Relaxed structures: Cmcm Y3Ge4(001) on P-3m1 CaMg2As2(0001)

6 cells of Y3Ge4(001) on 8 of CaMg2As2(0001), with [110] along [5-4-10]; the film is strained by +1.6% and −1.2% in the plane and +0.1% along its normal. The learned potential PET-MAD placed the film on the substrate, for up to three pairs of terminations. DFT then relaxed up to 6 Å on each side of the interface, with the rest of the substrate held and the rest of the film rigid, and the same atoms of each slab alone.

The interface (48 As, 24 Ca, 48 Ge, 48 Mg and 36 Y atoms), relaxed in r2SCAN+rVV10:
204
Lattice="-2.1677 11.2638 0 -10.8386 -3.7546 0 0 0 48" pbc="T T F"
Mg -8.674 -2.499 7.032
Mg -10.841 1.256 7.032
Mg -6.506 1.256 7.032
Mg -2.171 1.256 7.032
Mg -8.674 5.011 7.032
Mg -4.338 5.011 7.032
Mg -6.506 8.765 7.032
Mg -2.171 8.765 7.032
As -10.841 -1.248 7.651
As -6.505 -1.248 7.651
As -8.673 2.506 7.651
As -4.337 2.506 7.651
As -10.84 6.261 7.651
As -6.505 6.261 7.651
As -2.17 6.261 7.651
As -4.337 10.015 7.651
Ca -10.835 -3.75 9.485
Ca -8.667 0.004 9.485
Ca -4.332 0.004 9.485
Ca -10.835 3.759 9.485
Ca -6.5 3.759 9.485
Ca -2.164 3.759 9.485
Ca -8.667 7.513 9.485
Ca -4.332 7.513 9.485
As -8.671 -2.504 11.233
As -10.838 1.251 11.233
As -6.503 1.251 11.233
As -2.167 1.251 11.233
As -8.671 5.006 11.233
As -4.335 5.006 11.233
As -6.503 8.76 11.233
As -2.167 8.76 11.233
Mg -10.839 -1.252 12.051
Mg -6.503 -1.252 12.051
Mg -8.671 2.503 12.051
Mg -4.335 2.503 12.051
Mg -10.839 6.258 12.051
Mg -6.503 6.258 12.051
Mg -2.168 6.258 12.051
Mg -4.335 10.012 12.051
Mg -8.671 -2.503 13.953
Mg -10.839 1.251 13.953
Mg -6.503 1.251 13.953
Mg -2.168 1.251 13.953
Mg -8.671 5.006 13.953
Mg -4.335 5.006 13.953
Mg -6.503 8.761 13.953
Mg -2.168 8.761 13.953
As -10.839 -1.252 14.772
As -6.503 -1.252 14.772
As -8.671 2.503 14.772
As -4.335 2.503 14.772
As -10.839 6.258 14.772
As -6.503 6.258 14.772
As -2.168 6.258 14.772
As -4.335 10.012 14.772
Ca -8.671 0 16.552
Ca -4.335 0 16.552
Ca 0 0 16.552
Ca -10.839 3.755 16.552
Ca -6.503 3.755 16.552
Ca -2.168 3.755 16.552
Ca -8.671 7.509 16.552
Ca -4.335 7.509 16.552
As -8.671 -2.503 18.332
As -10.839 1.251 18.332
As -6.503 1.251 18.332
As -2.168 1.251 18.332
As -8.671 5.006 18.332
As -4.335 5.006 18.332
As -6.503 8.761 18.332
As -2.168 8.761 18.332
Mg -10.839 -1.252 19.15
Mg -6.503 -1.252 19.15
Mg -8.671 2.503 19.15
Mg -4.335 2.503 19.15
Mg -10.839 6.258 19.15
Mg -6.503 6.258 19.15
Mg -2.168 6.258 19.15
Mg -4.335 10.012 19.15
Mg -8.671 -2.503 21.052
Mg -10.839 1.251 21.052
Mg -6.503 1.251 21.052
Mg -2.168 1.251 21.052
Mg -8.671 5.006 21.052
Mg -4.335 5.006 21.052
Mg -6.503 8.761 21.052
Mg -2.168 8.761 21.052
As -6.498 6.233 21.845
As -10.839 6.256 21.831
As -4.343 10.035 21.84
As -10.849 -1.228 21.925
As -6.528 -1.225 21.888
As -8.656 2.481 21.888
As -4.325 2.507 21.917
As -2.154 6.229 21.851
Ca -10.801 3.685 23.544
Ca -8.713 7.524 23.531
Ca -4.303 7.497 23.475
Ca -0.019 0.057 23.624
Ca -6.484 3.687 23.648
Ca -4.346 0.045 23.704
Ca -8.702 0.012 23.789
Ca -2.175 3.786 23.754
As -2.122 8.812 25.019
As -6.508 8.755 25.105
As -8.552 5.081 25.259
As -4.21 5.132 25.519
As -8.768 -2.685 25.581
As -6.606 1.223 25.732
As -10.862 1.356 25.655
As -2.287 1.086 25.784
Mg -6.411 6.336 25.832
Mg -10.788 5.997 25.9
Mg -4.279 9.685 26.013
Mg -6.465 -1.488 26.184
Mg -10.953 -1.269 26.404
Mg -2.117 6.68 26.369
Mg -4.556 2.723 26.617
Mg -8.785 2.914 26.633
Y -8.503 6.214 28.346
Y -12.564 6.962 28.273
Y -3.445 0.016 28.394
Y -7.311 0.62 28.5
Y -11.249 1.196 28.52
Ge -10.912 4.428 28.455
Y -4.434 5.515 28.455
Ge -2.706 3.037 28.628
Ge -6.779 3.705 28.558
Ge -4.049 8.728 28.574
Ge -5.762 -1.955 28.708
Ge -9.6 -1.325 28.7
Y -8.956 3.239 30.508
Ge -6.604 5.308 30.513
Ge -10.584 5.958 30.459
Y -2.111 7.603 30.485
Ge -3.69 10.336 30.493
Ge -5.474 -0.321 30.58
Ge -9.442 0.307 30.616
Y -4.958 2.586 30.605
Ge -2.593 4.668 30.583
Y -6.08 8.205 30.629
Y -7.88 -2.432 30.701
Y -0.991 1.95 30.671
Ge -10.837 4.291 32.55
Ge -5.764 -1.968 32.642
Ge -2.89 3.046 32.634
Ge -6.869 3.668 32.589
Ge -3.95 8.662 32.586
Ge -9.756 -1.331 32.659
Y -3.397 -0.057 32.794
Y -7.384 0.597 32.797
Y -11.367 1.236 32.782
Y -4.5 5.584 32.778
Y -8.479 6.183 32.78
Y -12.445 6.81 32.779
Ge -1.115 1.464 34.143
Ge -5.089 2.089 34.143
Ge -9.063 2.715 34.143
Ge -2.199 7.096 34.143
Ge -6.173 7.721 34.143
Ge -10.147 8.347 34.143
Y -5.673 -1.44 35.523
Y -9.647 -0.814 35.523
Y -2.783 3.566 35.523
Y -6.757 4.192 35.523
Y -10.731 4.818 35.523
Y -3.867 9.198 35.523
Ge -3.315 0.488 35.691
Ge -7.29 1.114 35.691
Ge -11.264 1.74 35.691
Ge -4.399 6.12 35.691
Ge -8.373 6.746 35.691
Ge -12.348 7.372 35.691
Y -1.198 0.966 37.646
Y -5.172 1.592 37.646
Y -9.146 2.218 37.646
Y -2.281 6.598 37.646
Y -6.255 7.224 37.646
Y -10.23 7.85 37.646
Ge -3.596 -1.192 37.747
Ge -7.57 -0.566 37.747
Ge -11.544 0.06 37.747
Ge -4.68 4.44 37.747
Ge -8.654 5.066 37.747
Ge -12.628 5.692 37.747
Ge -3.312 0.494 39.663
Ge -7.286 1.12 39.663
Ge -11.26 1.746 39.663
Ge -4.396 6.126 39.663
Ge -8.37 6.752 39.663
Ge -12.344 7.378 39.663
Y -5.684 -1.498 39.907
Y -9.659 -0.872 39.907
Y -2.794 3.508 39.907
Y -6.768 4.134 39.907
Y -10.742 4.76 39.907
Y -3.878 9.14 39.907
Ge -1.217 0.869 41.007
Ge -5.192 1.495 41.007
Ge -9.166 2.121 41.007
Ge -2.301 6.501 41.007
Ge -6.275 7.127 41.007
Ge -10.25 7.753 41.007

The strained slab of Cmcm Y3Ge4(001) alone (48 Ge and 36 Y atoms), relaxed in r2SCAN+rVV10:
84
Lattice="-2.1677 11.2638 0 -10.8386 -3.7546 0 0 0 25.6" pbc="T T F"
Ge -5.752 -1.888 6.573
Ge -9.726 -1.262 6.573
Y -3.405 -0.026 6.577
Y -7.379 0.6 6.577
Y -11.353 1.226 6.577
Ge -2.861 3.118 6.573
Ge -6.836 3.744 6.573
Ge -10.81 4.37 6.573
Y -4.489 5.606 6.577
Y -8.463 6.232 6.577
Y -12.437 6.857 6.577
Ge -3.946 8.75 6.573
Y -7.875 -2.411 8.641
Ge -5.484 -0.325 8.579
Ge -9.458 0.3 8.579
Y -1.011 1.97 8.641
Y -4.985 2.596 8.641
Y -8.959 3.221 8.641
Ge -2.593 4.681 8.579
Ge -6.567 5.306 8.579
Ge -10.542 5.932 8.579
Y -2.095 7.602 8.641
Y -6.069 8.227 8.641
Ge -3.677 10.313 8.579
Ge -5.778 -1.99 10.654
Ge -9.752 -1.365 10.654
Ge -2.888 3.016 10.654
Ge -6.862 3.641 10.654
Ge -10.836 4.267 10.654
Ge -3.972 8.648 10.654
Y -3.409 -0.074 10.818
Y -7.383 0.552 10.818
Y -11.357 1.177 10.818
Y -4.492 5.558 10.818
Y -8.467 6.184 10.818
Y -12.441 6.809 10.818
Ge -1.117 1.438 12.175
Ge -5.091 2.063 12.175
Ge -9.065 2.689 12.175
Ge -2.201 7.069 12.175
Ge -6.175 7.695 12.175
Ge -10.149 8.321 12.175
Y -5.674 -1.466 13.555
Y -9.649 -0.84 13.555
Y -2.784 3.54 13.555
Y -6.758 4.166 13.555
Y -10.732 4.792 13.555
Y -3.868 9.172 13.555
Ge -3.317 0.462 13.724
Ge -7.291 1.088 13.724
Ge -11.265 1.714 13.724
Ge -4.401 6.094 13.724
Ge -8.375 6.72 13.724
Ge -12.349 7.346 13.724
Y -1.199 0.94 15.678
Y -5.173 1.566 15.678
Y -9.147 2.192 15.678
Y -2.283 6.572 15.678
Y -6.257 7.198 15.678
Y -10.231 7.824 15.678
Ge -3.597 -1.218 15.779
Ge -7.571 -0.592 15.779
Ge -11.545 0.034 15.779
Ge -4.681 4.414 15.779
Ge -8.655 5.04 15.779
Ge -12.629 5.666 15.779
Ge -3.314 0.468 17.695
Ge -7.288 1.094 17.695
Ge -11.262 1.72 17.695
Ge -4.397 6.1 17.695
Ge -8.371 6.726 17.695
Ge -12.346 7.351 17.695
Y -5.686 -1.524 17.939
Y -9.66 -0.898 17.939
Y -2.796 3.482 17.939
Y -6.77 4.108 17.939
Y -10.744 4.733 17.939
Y -3.88 9.114 17.939
Ge -1.219 0.843 19.039
Ge -5.193 1.469 19.039
Ge -9.167 2.095 19.039
Ge -2.303 6.475 19.039
Ge -6.277 7.101 19.039
Ge -10.251 7.727 19.039

The interface (48 As, 24 Ca, 48 Ge, 48 Mg and 36 Y atoms), relaxed in r2SCAN+rVV10:
204
Lattice="-2.1677 11.2638 0 -10.8386 -3.7546 0 0 0 48" pbc="T T F"
Mg -8.674 -2.499 7.142
Mg -10.841 1.256 7.142
Mg -6.506 1.256 7.142
Mg -2.171 1.256 7.142
Mg -8.674 5.011 7.142
Mg -4.338 5.011 7.142
Mg -6.506 8.765 7.142
Mg -2.171 8.765 7.142
As -10.841 -1.248 7.761
As -6.505 -1.248 7.761
As -8.673 2.506 7.761
As -4.337 2.506 7.761
As -10.84 6.261 7.761
As -6.505 6.261 7.761
As -2.17 6.261 7.761
As -4.337 10.015 7.761
Ca -10.835 -3.75 9.595
Ca -8.667 0.004 9.595
Ca -4.332 0.004 9.595
Ca -10.835 3.759 9.595
Ca -6.5 3.759 9.595
Ca -2.164 3.759 9.595
Ca -8.667 7.513 9.595
Ca -4.332 7.513 9.595
As -8.671 -2.504 11.343
As -10.838 1.251 11.343
As -6.503 1.251 11.343
As -2.167 1.251 11.343
As -8.671 5.006 11.343
As -4.335 5.006 11.343
As -6.503 8.76 11.343
As -2.167 8.76 11.343
Mg -10.839 -1.252 12.162
Mg -6.503 -1.252 12.162
Mg -8.671 2.503 12.162
Mg -4.335 2.503 12.162
Mg -10.839 6.258 12.162
Mg -6.503 6.258 12.162
Mg -2.168 6.258 12.162
Mg -4.335 10.012 12.162
Mg -8.671 -2.503 14.064
Mg -10.839 1.251 14.064
Mg -6.503 1.251 14.064
Mg -2.168 1.251 14.064
Mg -8.671 5.006 14.064
Mg -4.335 5.006 14.064
Mg -6.503 8.761 14.064
Mg -2.168 8.761 14.064
As -10.839 -1.252 14.882
As -6.503 -1.252 14.882
As -8.671 2.503 14.882
As -4.335 2.503 14.882
As -10.839 6.258 14.882
As -6.503 6.258 14.882
As -2.168 6.258 14.882
As -4.335 10.012 14.882
Ca -8.671 0 16.662
Ca -4.335 0 16.662
Ca 0 0 16.662
Ca -10.839 3.755 16.662
Ca -6.503 3.755 16.662
Ca -2.168 3.755 16.662
Ca -8.671 7.509 16.662
Ca -4.335 7.509 16.662
As -8.671 -2.503 18.442
As -10.839 1.251 18.442
As -6.503 1.251 18.442
As -2.168 1.251 18.442
As -8.671 5.006 18.442
As -4.335 5.006 18.442
As -6.503 8.761 18.442
As -2.168 8.761 18.442
Mg -10.839 -1.252 19.261
Mg -6.503 -1.252 19.261
Mg -8.671 2.503 19.261
Mg -4.335 2.503 19.261
Mg -10.839 6.258 19.261
Mg -6.503 6.258 19.261
Mg -2.168 6.258 19.261
Mg -4.335 10.012 19.261
Mg -8.671 -2.503 21.163
Mg -10.839 1.251 21.163
Mg -6.503 1.251 21.163
Mg -2.168 1.251 21.163
Mg -8.671 5.006 21.163
Mg -4.335 5.006 21.163
Mg -6.503 8.761 21.163
Mg -2.168 8.761 21.163
As -4.315 2.504 21.939
As -6.514 6.254 21.932
As -10.824 -1.26 22.026
As -6.532 -1.248 21.964
As -8.704 2.507 22.008
As -10.858 6.25 22.035
As -2.133 6.261 21.984
As -4.302 10.019 21.957
Ca -4.326 0.003 23.622
Ca -4.29 7.495 23.62
Ca -6.538 3.759 23.664
Ca -2.093 3.757 23.705
Ca -12.999 7.497 23.84
Ca -8.729 7.497 23.761
Ca -8.673 0.025 23.855
Ca -10.85 3.77 23.911
As -6.518 8.718 25.104
As -4.333 4.922 25.171
As -6.432 1.338 25.372
As -2.198 1.039 25.6
As -8.604 5.175 25.739
As -2.231 8.642 25.828
As -8.634 -2.353 25.859
As -10.869 1.303 25.868
Mg -4.226 2.514 26.016
Mg -6.284 6.327 26.021
Mg -6.246 -1.142 26.168
Mg -4.527 9.775 26.228
Mg -8.518 2.606 26.394
Mg -2.481 6.032 26.529
Mg -11.077 -1.304 26.627
Mg -10.944 6.336 26.624
Ge -2.739 3.475 28.425
Ge -5.242 6.661 28.509
Ge -0.086 0.292 28.62
Ge -5.539 -1.395 28.701
Y -8.178 6.712 28.73
Y -8.469 -1.482 28.766
Y -3.065 0.607 28.784
Y -10.942 1.672 28.806
Ge -7.998 1.7 28.835
Y -5.691 3.686 28.779
Ge -10.501 4.701 28.796
Y -2.604 8.653 28.82
Ge -3.092 5.726 29.536
Ge -5.544 8.919 29.629
Ge -0.576 2.584 29.665
Ge -10.951 7.023 29.938
Ge -5.836 0.864 29.998
Ge -8.358 4 30.113
Y -2.889 3.313 31.519
Y -5.418 6.447 31.522
Y -5.78 -1.711 31.591
Y -0.373 0.172 31.602
Y -8.325 1.41 31.668
Y -10.862 4.542 31.678
Ge -8.786 -1.578 31.785
Ge -3.342 0.321 31.789
Ge -11.325 1.55 31.798
Ge -5.867 3.462 31.783
Ge -8.416 6.581 31.775
Ge -3.011 8.447 31.801
Ge -7.537 -0.55 33.746
Y -10.708 -0.54 33.746
Y -5.289 1.337 33.746
Ge -2.118 1.327 33.746
Ge -10.066 2.578 33.746
Y -7.818 4.466 33.746
Ge -4.647 4.456 33.746
Ge -12.595 5.707 33.746
Y -2.399 6.343 33.746
Y -10.347 7.595 33.746
Ge -7.176 7.585 33.746
Y -4.928 9.472 33.746
Ge -8.82 -1.586 35.756
Ge -3.401 0.291 35.756
Ge -11.349 1.543 35.756
Ge -5.93 3.42 35.756
Ge -8.459 6.549 35.756
Ge -3.039 8.427 35.756
Y -5.804 -1.709 35.921
Y -0.385 0.168 35.921
Y -8.333 1.42 35.921
Y -2.914 3.297 35.921
Y -10.862 4.549 35.921
Y -5.443 6.426 35.921
Ge -11.118 -0.891 37.336
Ge -5.699 0.987 37.336
Ge -8.228 4.116 37.336
Ge -2.809 5.993 37.336
Ge -10.757 7.244 37.336
Ge -5.338 9.122 37.336
Y -8.464 -1.307 38.692
Y -3.044 0.57 38.692
Y -10.993 1.822 38.692
Y -5.573 3.699 38.692
Y -8.102 6.828 38.692
Y -2.683 8.705 38.692
Ge -10.863 -3.299 38.846
Ge -5.444 -1.422 38.846
Ge -7.973 1.707 38.846
Ge -2.554 3.584 38.846
Ge -10.502 4.836 38.846
Ge -5.083 6.713 38.846
Y -6.122 0.62 40.831
Y -0.703 2.497 40.831
Y -8.651 3.749 40.831
Y -3.232 5.626 40.831
Y -11.18 6.878 40.831
Y -5.761 8.755 40.831
Ge -9.138 0.759 40.912
Ge -3.719 2.637 40.912
Ge -11.667 3.888 40.912
Ge -6.248 5.766 40.912
Ge -8.777 8.895 40.912
Ge -3.357 10.772 40.912

The strained slab of Cmcm Y3Ge4(001) alone (48 Ge and 36 Y atoms), relaxed in r2SCAN+rVV10:
84
Lattice="-2.1677 11.2638 0 -10.8386 -3.7546 0 0 0 25.6" pbc="T T F"
Ge -5.643 -1.626 6.553
Ge -0.224 0.251 6.553
Ge -8.172 1.502 6.553
Ge -2.752 3.38 6.553
Ge -10.701 4.631 6.553
Ge -5.282 6.509 6.553
Y -8.561 -1.432 7.077
Y -3.142 0.445 7.077
Y -11.09 1.696 7.077
Y -5.671 3.574 7.077
Y -8.2 6.703 7.077
Y -2.781 8.58 7.077
Ge -6.079 0.613 7.702
Ge -0.659 2.49 7.702
Ge -8.608 3.742 7.702
Ge -3.189 5.619 7.702
Ge -11.137 6.871 7.702
Ge -5.718 8.748 7.702
Y -5.75 -1.709 9.687
Y -0.33 0.168 9.687
Y -8.279 1.42 9.687
Y -2.859 3.297 9.687
Y -10.808 4.549 9.687
Y -5.388 6.426 9.687
Ge -8.741 -1.565 9.963
Ge -3.322 0.313 9.963
Ge -11.271 1.564 9.963
Ge -5.851 3.441 9.963
Ge -8.38 6.57 9.963
Ge -2.961 8.448 9.963
Y -10.653 -0.526 11.881
Ge -7.482 -0.537 11.881
Ge -2.063 1.341 11.881
Y -5.234 1.351 11.881
Ge -10.012 2.592 11.881
Y -7.763 4.48 11.881
Ge -4.592 4.47 11.881
Ge -12.541 5.721 11.881
Y -2.344 6.357 11.881
Y -10.292 7.609 11.881
Ge -7.121 7.598 11.881
Y -4.873 9.486 11.881
Ge -8.765 -1.572 13.891
Ge -3.346 0.305 13.891
Ge -11.294 1.557 13.891
Ge -5.875 3.434 13.891
Ge -8.404 6.563 13.891
Ge -2.984 8.44 13.891
Y -5.749 -1.695 14.056
Y -0.33 0.182 14.056
Y -8.278 1.434 14.056
Y -2.859 3.311 14.056
Y -10.807 4.563 14.056
Y -5.388 6.44 14.056
Ge -11.063 -0.877 15.471
Ge -5.644 1.001 15.471
Ge -8.173 4.129 15.471
Ge -2.754 6.007 15.471
Ge -10.702 7.258 15.471
Ge -5.283 9.136 15.471
Y -8.409 -1.293 16.827
Y -2.989 0.584 16.827
Y -10.938 1.836 16.827
Y -5.518 3.713 16.827
Y -8.047 6.842 16.827
Y -2.628 8.719 16.827
Ge -10.808 -3.285 16.981
Ge -5.389 -1.408 16.981
Ge -7.918 1.721 16.981
Ge -2.499 3.598 16.981
Ge -10.447 4.85 16.981
Ge -5.028 6.727 16.981
Y -6.067 0.634 18.966
Ge -9.083 0.773 19.047
Y -0.648 2.511 18.966
Ge -3.663 2.651 19.047
Y -8.596 3.763 18.966
Ge -11.612 3.902 19.047
Y -3.177 5.64 18.966
Ge -6.192 5.78 19.047
Y -11.125 6.892 18.966
Y -5.706 8.769 18.966
Ge -8.722 8.908 19.047
Ge -3.302 10.786 19.047

The interface (48 As, 24 Ca, 48 Ge, 48 Mg and 36 Y atoms), relaxed in r2SCAN+rVV10:
204
Lattice="-2.1677 11.2638 0 -10.8386 -3.7546 0 0 0 48" pbc="T T F"
Mg -8.674 -2.499 7.291
Mg -10.841 1.256 7.291
Mg -6.506 1.256 7.291
Mg -2.171 1.256 7.291
Mg -8.674 5.011 7.291
Mg -4.338 5.011 7.291
Mg -6.506 8.765 7.291
Mg -2.171 8.765 7.291
As -10.841 -1.248 7.91
As -6.505 -1.248 7.91
As -8.673 2.506 7.91
As -4.337 2.506 7.91
As -10.84 6.261 7.91
As -6.505 6.261 7.91
As -2.17 6.261 7.91
As -4.337 10.015 7.91
Ca -10.835 -3.75 9.745
Ca -8.667 0.004 9.745
Ca -4.332 0.004 9.745
Ca -10.835 3.759 9.745
Ca -6.5 3.759 9.745
Ca -2.164 3.759 9.745
Ca -8.667 7.513 9.745
Ca -4.332 7.513 9.745
As -8.671 -2.504 11.492
As -10.838 1.251 11.492
As -6.503 1.251 11.492
As -2.167 1.251 11.492
As -8.671 5.006 11.492
As -4.335 5.006 11.492
As -6.503 8.76 11.492
As -2.167 8.76 11.492
Mg -10.839 -1.252 12.31
Mg -6.503 -1.252 12.31
Mg -8.671 2.503 12.31
Mg -4.335 2.503 12.31
Mg -10.839 6.258 12.31
Mg -6.503 6.258 12.31
Mg -2.168 6.258 12.31
Mg -4.335 10.012 12.31
Mg -8.671 -2.503 14.213
Mg -10.839 1.251 14.213
Mg -6.503 1.251 14.213
Mg -2.168 1.251 14.213
Mg -8.671 5.006 14.213
Mg -4.335 5.006 14.213
Mg -6.503 8.761 14.213
Mg -2.168 8.761 14.213
As -10.839 -1.252 15.031
As -6.503 -1.252 15.031
As -8.671 2.503 15.031
As -4.335 2.503 15.031
As -10.839 6.258 15.031
As -6.503 6.258 15.031
As -2.168 6.258 15.031
As -4.335 10.012 15.031
Ca -8.671 0 16.811
Ca -4.335 0 16.811
Ca 0 0 16.811
Ca -10.839 3.755 16.811
Ca -6.503 3.755 16.811
Ca -2.168 3.755 16.811
Ca -8.671 7.509 16.811
Ca -4.335 7.509 16.811
As -8.671 -2.503 18.591
As -10.839 1.251 18.591
As -6.503 1.251 18.591
As -2.168 1.251 18.591
As -8.671 5.006 18.591
As -4.335 5.006 18.591
As -6.503 8.761 18.591
As -2.168 8.761 18.591
Mg -10.839 -1.252 19.41
Mg -6.503 -1.252 19.41
Mg -8.671 2.503 19.41
Mg -4.335 2.503 19.41
Mg -10.839 6.258 19.41
Mg -6.503 6.258 19.41
Mg -2.168 6.258 19.41
Mg -4.335 10.012 19.41
Mg -8.671 -2.503 21.312
Mg -10.839 1.251 21.312
Mg -6.503 1.251 21.312
Mg -2.168 1.251 21.312
Mg -8.671 5.006 21.312
Mg -4.335 5.006 21.312
Mg -6.503 8.761 21.312
Mg -2.168 8.761 21.312
As -10.809 -1.252 22.093
As -4.36 2.529 22.138
As -2.179 6.245 22.134
As -10.813 6.255 22.113
As -4.348 10.014 22.091
As -6.52 -1.254 22.155
As -8.665 2.494 22.154
As -6.524 6.256 22.167
Ca -2.089 3.715 23.786
Ca -12.949 7.499 23.806
Ca -4.387 0.046 23.868
Ca -10.801 3.731 23.87
Ca -4.429 7.568 23.875
Ca -8.664 -0.034 23.974
Ca -6.591 3.785 24.002
Ca -8.731 7.528 23.975
As -2.144 1.271 25.334
As -2.185 8.693 25.328
As -10.881 1.06 25.662
As -6.491 8.995 25.715
As -8.695 -2.664 25.905
As -6.495 1.363 25.869
As -8.73 4.979 25.915
As -4.485 5.159 25.956
Mg -4.196 10.106 26.218
Mg -4.201 2.524 26.315
Mg -2.075 6.289 26.314
Mg -10.914 -1.463 26.477
Mg -11.045 6.03 26.584
Mg -6.724 6.612 26.581
Mg -6.542 -1.174 26.665
Mg -8.821 2.406 26.65
Ge -5.726 4.575 28.15
Ge -8.805 -0.151 28.367
Ge -11.334 3.026 28.491
Ge -8.402 7.852 28.559
Ge -3.039 9.828 28.615
Ge -3.39 1.557 28.673
Y -6.246 1.783 29.048
Y -8.678 5.002 29.041
Y -9.049 -3.02 29.265
Y -5.879 9.928 29.333
Ge -1.136 0.904 29.405
Ge -9.198 2.087 29.526
Ge -3.708 3.917 29.548
Y -0.765 3.9 29.468
Ge -11.666 5.284 29.483
Y -3.306 6.939 29.54
Ge -6.242 6.951 29.501
Ge -6.673 -1.089 29.552
Ge -10.839 -1.913 31.539
Ge -7.884 3.103 31.508
Ge -10.457 6.216 31.546
Ge -5.41 -0.056 31.577
Y -8.578 -0.031 31.632
Y -11.092 3.117 31.643
Y -5.677 4.963 31.622
Ge -2.505 4.987 31.622
Y -8.197 8.073 31.627
Ge -5.043 8.132 31.622
Y -3.181 1.84 31.67
Y -2.793 9.983 31.668
Ge -6.679 -1.08 33.59
Ge -1.259 0.798 33.59
Ge -9.208 2.049 33.59
Ge -3.788 3.926 33.59
Ge -11.737 5.178 33.59
Ge -6.317 7.055 33.59
Y -9.082 -3.08 33.756
Y -3.663 -1.203 33.756
Y -6.192 1.926 33.756
Y -0.773 3.804 33.756
Y -8.721 5.055 33.756
Y -3.302 6.932 33.756
Ge -8.951 -0.35 35.131
Ge -3.532 1.528 35.131
Ge -11.48 2.779 35.131
Ge -6.061 4.656 35.131
Ge -8.59 7.785 35.131
Ge -3.171 9.663 35.131
Y -6.299 -0.771 36.518
Y -0.88 1.107 36.518
Y -8.828 2.358 36.518
Y -3.409 4.236 36.518
Y -11.357 5.487 36.518
Y -5.938 7.364 36.518
Ge -8.698 -2.759 36.654
Ge -3.279 -0.882 36.654
Ge -11.227 0.37 36.654
Ge -5.808 2.247 36.654
Ge -8.337 5.376 36.654
Ge -2.918 7.253 36.654
Y -9.382 -0.724 38.692
Ge -7.105 1.171 38.718
Y -3.962 1.154 38.692
Y -11.911 2.405 38.692
Ge -1.686 3.048 38.718
Ge -9.634 4.3 38.718
Y -6.491 4.283 38.692
Ge -4.215 6.177 38.718
Ge -12.163 7.428 38.718
Y -9.02 7.411 38.692
Ge -6.744 9.306 38.718
Y -3.601 9.289 38.692
Ge -8.753 -2.818 40.747
Ge -3.334 -0.94 40.747
Ge -11.282 0.311 40.747
Ge -5.863 2.188 40.747
Ge -8.392 5.317 40.747
Ge -2.973 7.195 40.747
Y -6.269 -0.743 40.752
Y -0.849 1.134 40.752
Y -8.798 2.385 40.752
Y -3.378 4.263 40.752
Y -11.327 5.514 40.752
Y -5.907 7.391 40.752

The strained slab of Cmcm Y3Ge4(001) alone (48 Ge and 36 Y atoms), relaxed in r2SCAN+rVV10:
84
Lattice="-2.1677 11.2638 0 -10.8386 -3.7546 0 0 0 25.6" pbc="T T F"
Ge -8.629 -0.054 6.619
Ge -8.337 8.032 6.643
Ge -3.394 1.659 6.708
Ge -11.256 2.988 6.669
Ge -5.915 4.804 6.704
Ge -3.028 9.799 6.705
Ge -1.218 0.845 7.639
Ge -3.751 3.967 7.648
Y -9.085 -3.036 7.745
Y -3.674 -1.193 7.743
Y -6.215 1.945 7.735
Y -0.769 3.835 7.744
Ge -11.712 5.241 7.696
Ge -6.293 7.071 7.738
Ge -9.23 2.075 7.826
Y -8.738 5.101 7.753
Y -3.295 6.951 7.762
Ge -6.701 -1.089 7.853
Ge -10.884 -1.922 9.858
Y -8.632 -0.048 9.941
Ge -5.455 -0.041 9.866
Y -3.184 1.844 9.914
Y -11.162 3.089 9.933
Ge -7.991 3.089 9.867
Y -5.715 4.96 9.924
Ge -2.571 4.955 9.865
Ge -10.527 6.213 9.867
Y -8.259 8.08 9.937
Ge -5.101 8.085 9.869
Y -2.839 9.98 9.921
Ge -6.716 -1.083 11.88
Ge -1.297 0.794 11.88
Ge -9.245 2.046 11.88
Ge -3.826 3.923 11.88
Ge -11.774 5.175 11.88
Ge -6.355 7.052 11.88
Y -9.12 -3.083 12.045
Y -3.7 -1.206 12.045
Y -6.229 1.923 12.045
Y -0.81 3.8 12.045
Y -8.759 5.052 12.045
Y -3.339 6.929 12.045
Ge -8.989 -0.353 13.421
Ge -3.57 1.524 13.421
Ge -11.518 2.776 13.421
Ge -6.099 4.653 13.421
Ge -8.628 7.782 13.421
Ge -3.208 9.659 13.421
Y -6.337 -0.774 14.807
Y -0.917 1.103 14.807
Y -8.866 2.355 14.807
Y -3.446 4.232 14.807
Y -11.395 5.484 14.807
Y -5.975 7.361 14.807
Ge -8.736 -2.762 14.944
Ge -3.317 -0.885 14.944
Ge -11.265 0.367 14.944
Ge -5.846 2.244 14.944
Ge -8.375 5.373 14.944
Ge -2.955 7.25 14.944
Y -9.419 -0.727 16.982
Ge -7.143 1.168 17.007
Y -4 1.15 16.982
Y -11.948 2.402 16.982
Ge -1.724 3.045 17.007
Ge -9.672 4.296 17.007
Y -6.529 4.279 16.982
Ge -4.253 6.174 17.007
Ge -12.201 7.425 17.007
Y -9.058 7.408 16.982
Ge -6.782 9.302 17.007
Y -3.639 9.285 16.982
Ge -8.791 -2.821 19.037
Ge -3.372 -0.944 19.037
Y -6.306 -0.747 19.042
Ge -11.32 0.308 19.037
Y -0.887 1.131 19.042
Ge -5.901 2.185 19.037
Y -8.835 2.382 19.042
Y -3.416 4.259 19.042
Ge -8.43 5.314 19.037
Y -11.364 5.511 19.042
Ge -3.01 7.191 19.037
Y -5.945 7.388 19.042
